Relaxed structures: Pa-3 MgTe2(100) on I-42d CuAlTe2(110)

3 cells of MgTe2(100) on 3 of CuAlTe2(110), with [010] along [1-11]; the film is strained by +4.2% and −1.6% in the plane and −0.6% along its normal. The learned potential PET-MAD placed the film on the substrate, for up to three pairs of terminations. DFT then relaxed up to 6 Å on each side of the interface, with the rest of the substrate held and the rest of the film rigid, and the same atoms of each slab alone.

The interface (27 Al, 27 Cu, 42 Mg and 138 Te atoms), relaxed in r2SCAN+rVV10:
234
Lattice="7.3394 0 0 0.1212 20.8014 0 0 0 56" pbc="T T F"
Te 7.248 2.566 6.852
Te 4.842 9.5 6.852
Te 2.436 16.433 6.852
Te 2.344 6.087 7.194
Te 7.277 13.021 7.194
Te 4.871 19.955 7.194
Cu 6.935 0.307 7.893
Cu 4.529 7.241 7.893
Cu 2.123 14.175 7.893
Al 1.873 3.648 7.985
Al 6.806 10.582 7.985
Al 4.4 17.515 7.985
Cu 6.497 3.397 9.146
Cu 4.091 10.33 9.146
Cu 1.685 17.264 9.146
Al 3.651 0.074 9.357
Te 3.84 2.682 9.383
Te 6.152 5.999 9.366
Al 1.245 7.007 9.357
Te 1.434 9.616 9.383
Te 3.746 12.933 9.366
Al 6.178 13.941 9.357
Te 6.367 16.549 9.383
Te 1.34 19.867 9.366
Te 0.058 2.599 11.445
Cu 2.492 3.472 11.427
Te 4.991 9.533 11.445
Cu 0.086 10.406 11.427
Te 2.585 16.466 11.445
Cu 5.019 17.339 11.427
Te 2.444 6.05 11.517
Al 4.923 6.899 11.488
Te 7.377 12.984 11.517
Al 2.517 13.833 11.488
Te 4.971 19.918 11.517
Al 7.45 20.767 11.488
Cu 3.67 0 13.604
Te 3.663 2.569 13.567
Al 6.136 3.467 13.604
Te 6.173 6.098 13.642
Cu 1.264 6.934 13.604
Te 1.257 9.503 13.567
Al 3.73 10.401 13.604
Te 3.767 13.032 13.642
Cu 6.197 13.868 13.604
Te 6.19 16.437 13.567
Al 1.324 17.334 13.604
Te 1.361 19.966 13.642
Cu 0 0 15.732
Al 2.467 3.467 15.732
Te 2.504 6.098 15.694
Cu 4.933 6.934 15.732
Al 0.061 10.401 15.732
Te 0.098 13.032 15.694
Cu 2.527 13.868 15.732
Al 4.994 17.334 15.732
Te 5.031 19.966 15.694
Te 7.333 2.569 15.77
Te 4.926 9.503 15.77
Te 2.52 16.437 15.77
Te 6.13 6.036 17.821
Te 3.724 12.97 17.821
Te 1.317 19.904 17.821
Al 3.67 0 17.859
Te 3.707 2.631 17.897
Cu 6.136 3.467 17.859
Al 1.264 6.934 17.859
Te 1.301 9.565 17.897
Cu 3.73 10.401 17.859
Al 6.197 13.868 17.859
Te 6.234 16.499 17.897
Cu 1.324 17.334 17.859
Te 0.093 2.657 19.936
Te 4.888 9.562 19.938
Te 2.608 16.499 19.938
Al 0.092 0.031 19.991
Cu 2.499 3.522 19.962
Al 4.95 6.93 20.005
Cu 7.327 10.383 19.964
Te 7.397 12.954 20.029
Al 2.532 13.871 19.989
Cu 5.041 17.317 20.009
Te 5.1 19.884 19.964
Te 2.456 6.078 20.061
Te 3.797 2.568 21.942
Al 3.458 10.439 21.974
Te 6.304 16.339 22.02
Te 1.645 19.936 22.026
Cu 3.943 0.019 22.091
Al 1.409 17.317 22.125
Al 6.27 3.437 22.165
Te 6.201 6.09 22.191
Cu 1.293 7.002 22.174
Te 0.989 9.554 22.186
Te 3.769 13.051 22.153
Cu 6.271 13.764 22.206
Cu 0.105 0.22 23.729
Al 2.587 3.591 24.004
Cu 4.617 6.928 24.029
Te 4.479 9.525 24.14
Al 5.12 17.355 24.096
Te 5.38 19.906 24.073
Al 6.92 10.605 24.234
Te 0.19 2.618 24.339
Cu 2.569 13.874 24.268
Te 2.605 16.528 24.339
Te 7.402 13.151 24.438
Te 2.212 6.131 24.462
Te 4.269 2.888 25.938
Te 4.758 5.697 26.273
Te 3.894 13.336 26.436
Te 3.62 20.465 26.439
Te 5.784 16.614 26.599
Te 6.515 9.773 26.753
Mg 6.803 13.953 27.234
Mg 3 17.656 27.315
Mg 6.141 0.19 27.581
Mg 3.269 10.82 27.646
Mg 2.334 3.537 27.846
Te 0.143 18.457 27.841
Te 7.174 4.726 28.034
Mg 0.286 7.448 28.021
Te 2.892 8.152 28.032
Te 2.247 14.915 28.084
Te 1.611 0.862 28.329
Te 0.512 11.561 28.338
Te 3.791 4.615 30.044
Te 5.957 15 30.008
Te 3.881 18.478 30.026
Te 5.695 1.221 30.223
Te 5.861 8.124 30.169
Te 3.99 11.631 30.271
Mg 6.685 3.931 30.838
Mg 3.013 7.37 30.812
Mg 6.751 17.72 30.832
Mg 2.895 0.373 30.903
Mg 3.072 14.295 30.891
Mg 6.783 10.781 30.957
Te 2.174 3.098 31.695
Te 0.179 6.561 31.691
Te 2.215 10.032 31.695
Te 0.219 13.495 31.691
Te 2.255 16.966 31.695
Te 0.26 20.429 31.691
Te 5.841 3.1 33.615
Te 3.846 6.561 33.617
Te 5.881 10.034 33.615
Te 3.886 13.495 33.617
Te 5.921 16.968 33.615
Te 3.927 20.429 33.617
Mg 6.648 0.414 34.404
Mg 3.001 3.879 34.41
Mg 6.689 7.348 34.404
Mg 3.041 10.813 34.41
Mg 6.729 14.281 34.404
Mg 3.081 17.747 34.41
Te 2.152 1.194 35.191
Te 0.161 4.657 35.191
Te 2.192 8.128 35.191
Te 0.202 11.59 35.191
Te 2.233 15.062 35.191
Te 0.242 18.524 35.191
Te 5.822 1.193 37.115
Te 3.836 4.655 37.117
Te 5.862 8.127 37.115
Te 3.876 11.589 37.117
Te 5.903 15.06 37.115
Te 3.917 18.523 37.117
Mg 2.982 0.41 37.9
Mg 6.676 3.874 37.902
Mg 3.022 7.343 37.9
Mg 6.717 10.808 37.902
Mg 3.062 14.277 37.9
Mg 6.757 17.742 37.902
Te 2.174 3.098 38.694
Te 0.179 6.561 38.691
Te 2.215 10.032 38.694
Te 0.219 13.495 38.691
Te 2.255 16.966 38.694
Te 0.26 20.429 38.691
Te 5.841 3.1 40.614
Te 3.846 6.561 40.616
Te 5.881 10.034 40.614
Te 3.886 13.495 40.616
Te 5.921 16.968 40.614
Te 3.927 20.429 40.616
Mg 6.648 0.414 41.404
Mg 3.001 3.879 41.409
Mg 6.689 7.348 41.404
Mg 3.041 10.813 41.409
Mg 6.729 14.281 41.404
Mg 3.081 17.747 41.409
Te 2.152 1.194 42.191
Te 0.161 4.657 42.191
Te 2.192 8.128 42.191
Te 0.202 11.59 42.191
Te 2.233 15.062 42.191
Te 0.242 18.524 42.191
Te 5.822 1.193 44.115
Te 3.836 4.655 44.117
Te 5.862 8.127 44.115
Te 3.876 11.589 44.117
Te 5.903 15.06 44.115
Te 3.917 18.523 44.117
Mg 3.032 0.388 44.94
Mg 6.621 3.853 44.944
Mg 3.072 7.322 44.94
Mg 6.662 10.787 44.944
Mg 3.113 14.256 44.94
Mg 6.702 17.721 44.944
Te 2.14 3.073 45.613
Te 0.212 6.532 45.606
Te 2.18 10.007 45.613
Te 0.253 13.466 45.606
Te 2.221 16.941 45.613
Te 0.293 20.4 45.606
Te 5.843 3.177 47.765
Te 3.85 6.635 47.76
Te 5.883 10.111 47.765
Te 3.891 13.569 47.76
Te 5.924 17.045 47.765
Te 3.931 20.503 47.76
Mg 6.832 0.463 48.195
Mg 2.829 3.931 48.2
Mg 6.872 7.397 48.195
Mg 2.87 10.864 48.2
Mg 6.912 14.33 48.195
Mg 2.91 17.798 48.2
Te 2.133 1.341 49.255
Te 0.193 4.806 49.267
Te 2.173 8.275 49.255
Te 0.233 11.739 49.267
Te 2.213 15.209 49.255
Te 0.274 18.673 49.267

The strained slab of Pa-3 MgTe2(100) alone (42 Mg and 84 Te atoms), relaxed in r2SCAN+rVV10:
126
Lattice="7.3394 0 0 0.1212 20.8014 0 0 0 35.84" pbc="T T F"
Te 6 2.887 6.523
Te 3.994 6.349 6.532
Te 6.041 9.821 6.522
Te 4.034 13.283 6.533
Te 6.082 16.755 6.523
Te 4.074 20.217 6.533
Mg 6.569 0.277 7.612
Mg 3.382 3.74 7.604
Mg 6.609 7.211 7.611
Mg 3.422 10.674 7.604
Mg 6.65 14.144 7.612
Mg 3.463 17.608 7.605
Te 2.312 1.06 8.059
Te 0.31 4.519 8.058
Te 2.352 7.993 8.058
Te 0.351 11.453 8.058
Te 2.393 14.927 8.059
Te 0.391 18.387 8.058
Te 5.934 1.158 10.207
Te 4.02 4.618 10.2
Te 5.975 8.092 10.207
Te 4.06 11.552 10.2
Te 6.015 15.026 10.207
Te 4.101 18.485 10.2
Mg 3.08 0.373 10.873
Mg 6.872 3.841 10.874
Mg 3.121 7.307 10.873
Mg 6.913 10.774 10.874
Mg 3.161 14.24 10.873
Mg 6.953 17.708 10.874
Te 2.323 3.045 11.711
Te 0.328 6.508 11.707
Te 2.364 9.979 11.711
Te 0.368 13.442 11.707
Te 2.404 16.913 11.711
Te 0.409 20.376 11.707
Te 5.99 3.047 13.631
Te 3.995 6.508 13.632
Te 6.03 9.981 13.631
Te 4.035 13.442 13.632
Te 6.07 16.915 13.631
Te 4.076 20.376 13.632
Mg 6.797 0.361 14.42
Mg 3.15 3.826 14.425
Mg 6.838 7.294 14.42
Mg 3.19 10.76 14.425
Mg 6.878 14.228 14.42
Mg 3.23 17.694 14.425
Te 2.301 1.141 15.207
Te 0.31 4.603 15.207
Te 2.341 8.075 15.207
Te 0.351 11.537 15.207
Te 2.382 15.009 15.207
Te 0.391 18.471 15.207
Te 5.971 1.14 17.131
Te 3.985 4.602 17.133
Te 6.011 8.074 17.131
Te 4.025 11.536 17.133
Te 6.052 15.007 17.131
Te 4.066 18.469 17.133
Mg 3.131 0.356 17.916
Mg 6.825 3.821 17.917
Mg 3.171 7.29 17.916
Mg 6.866 10.755 17.917
Mg 3.211 14.224 17.916
Mg 6.906 17.688 17.917
Te 2.323 3.045 18.71
Te 0.328 6.508 18.707
Te 2.364 9.979 18.71
Te 0.368 13.442 18.707
Te 2.404 16.913 18.71
Te 0.409 20.376 18.707
Te 5.99 3.047 20.63
Te 3.995 6.508 20.632
Te 6.03 9.981 20.63
Te 4.035 13.442 20.632
Te 6.07 16.915 20.63
Te 4.076 20.376 20.632
Mg 6.797 0.361 21.419
Mg 3.15 3.826 21.425
Mg 6.838 7.294 21.419
Mg 3.19 10.76 21.425
Mg 6.878 14.228 21.419
Mg 3.23 17.694 21.425
Te 2.301 1.141 22.207
Te 0.31 4.603 22.206
Te 2.341 8.075 22.207
Te 0.351 11.537 22.206
Te 2.382 15.009 22.207
Te 0.391 18.471 22.206
Te 5.971 1.14 24.131
Te 3.985 4.602 24.132
Te 6.011 8.074 24.131
Te 4.025 11.536 24.132
Te 6.052 15.007 24.131
Te 4.066 18.469 24.132
Mg 3.181 0.335 24.956
Mg 6.77 3.8 24.959
Mg 3.221 7.269 24.956
Mg 6.811 10.734 24.959
Mg 3.262 14.203 24.956
Mg 6.851 17.668 24.959
Te 2.289 3.02 25.629
Te 0.361 6.479 25.622
Te 2.329 9.954 25.629
Te 0.402 13.413 25.622
Te 2.37 16.887 25.629
Te 0.442 20.346 25.622
Te 5.992 3.124 27.781
Te 3.999 6.582 27.776
Te 6.032 10.058 27.781
Te 4.04 13.516 27.776
Te 6.073 16.991 27.781
Te 4.08 20.45 27.776
Mg 6.981 0.41 28.21
Mg 2.978 3.877 28.216
Mg 7.021 7.343 28.21
Mg 3.019 10.811 28.216
Mg 7.061 14.277 28.21
Mg 3.059 17.745 28.216
Te 2.282 1.288 29.271
Te 0.342 4.753 29.282
Te 2.322 8.222 29.271
Te 0.382 11.686 29.282
Te 2.362 15.156 29.271
Te 0.423 18.62 29.282
